Relaxed crystal structures

Ni3Cu4Zn (P4mm), relaxed in r2SCAN:
{"group": "P4mm", "cell": {"a": 3.541, "c": 7.151}, "sites": [["Ni", "1a", 0, 0, 0], ["Zn", "1b", 0.5, 0.5, 0.0002], ["Ni", "2c", 0.5, 0, 0.2444], ["Cu", "1a", 0, 0, 0.4908], ["Cu", "1b", 0.5, 0.5, 0.4879], ["Cu", "2c", 0.5, 0, 0.7429]]}

ZrCu4Si3 (P4/mmm), relaxed in r2SCAN:
{"group": "P4/mmm", "cell": {"a": 3.863, "c": 7.541}, "sites": [["Zr", "1a", 0, 0, 0], ["Cu", "4i", 0, 0.5, 0.3222], ["Si", "1b", 0, 0, 0.5], ["Si", "2h", 0.5, 0.5, 0.1502]]}

MoCu4Si3 (P4/mmm), relaxed in r2SCAN:
{"group": "P4/mmm", "cell": {"a": 3.436, "c": 8.978}, "sites": [["Mo", "1a", 0, 0, 0], ["Cu", "4i", 0, 0.5, 0.309], ["Si", "1b", 0, 0, 0.5], ["Si", "2h", 0.5, 0.5, 0.1296]]}

TiCu4Si3 (P4/mmm), relaxed in r2SCAN:
{"group": "P4/mmm", "cell": {"a": 3.784, "c": 7.634}, "sites": [["Ti", "1a", 0, 0, 0], ["Cu", "4i", 0, 0.5, 0.3191], ["Si", "1b", 0, 0, 0.5], ["Si", "2h", 0.5, 0.5, 0.1457]]}

Pt3Cu4Zn (Pmmm), relaxed in r2SCAN:
{"group": "Pmmm", "cell": {"a": 3.583, "b": 3.856, "c": 7.637}, "sites": [["Zn", "1a", 0, 0, 0], ["Pt", "1f", 0.5, 0.5, 0], ["Pt", "2s", 0.5, 0, 0.261], ["Cu", "2r", 0, 0.5, 0.2633], ["Cu", "1c", 0, 0, 0.5], ["Cu", "1h", 0.5, 0.5, 0.5]]}
